Relaxed structures: Fm-3m CaO(100) on Fm-3m TbN(100)

1 cell of CaO(100) on 1 of TbN(100), with [01-1] along [011]; the film is strained by +2.6% and +2.6% in the plane and −1.0% along its normal. The learned potential PET-MAD placed the film on the substrate, for up to three pairs of terminations. DFT then relaxed up to 6 Å on each side of the interface, with the rest of the substrate held and the rest of the film rigid, and the same atoms of each slab alone.

The interface (8 Ca, 9 N, 8 O and 9 Tb atoms), relaxed in r2SCAN+rVV10:
34
Lattice="3.4758 0 0 0 3.4758 0 0 0 51.84" pbc="T T F"
N 1.733 1.734 6.717
Tb 0 3.474 6.683
N 3.47 3.474 9.04
Tb 1.742 1.739 9.056
Tb 0 0 11.499
N 1.738 1.738 11.499
N 0 0 13.957
Tb 1.738 1.738 13.957
Tb 0 0 16.415
N 1.738 1.738 16.415
N 0 0 18.873
Tb 1.738 1.738 18.873
Tb 0 0 21.33
N 1.738 1.738 21.33
N 3.473 0.001 23.789
Tb 1.74 1.737 23.78
N 1.735 1.74 26.202
Tb 0.002 3.474 26.22
O 3.475 0.001 28.63
Ca 1.738 1.738 28.646
Ca 3.475 0 31.006
O 1.737 1.74 31.011
O 3.475 0.002 33.363
Ca 1.737 1.739 33.363
Ca 3.475 0.002 35.736
O 1.737 1.739 35.736
O 3.475 0.002 38.11
Ca 1.737 1.739 38.11
Ca 3.475 0.002 40.483
O 1.737 1.739 40.483
O 3.473 0.001 42.843
Ca 1.739 1.739 42.85
O 1.736 1.736 45.156
Ca 0 3.475 45.179

The strained slab of Fm-3m CaO(100) alone (8 Ca and 8 O atoms), relaxed in r2SCAN+rVV10:
16
Lattice="3.4758 0 0 0 3.4758 0 0 0 30.24" pbc="T T F"
O 3.475 0.002 6.89
Ca 1.738 1.74 6.873
Ca 0 0.002 9.2
O 1.738 1.74 9.19
O 0 0.003 11.561
Ca 1.738 1.741 11.561
Ca 0 0.003 13.934
O 1.738 1.741 13.934
O 0 0.003 16.307
Ca 1.738 1.741 16.307
Ca 0 0.003 18.681
O 1.738 1.741 18.681
O 3.474 0.002 21.041
Ca 1.74 1.74 21.048
Ca 0.001 0 23.377
O 1.737 1.737 23.354
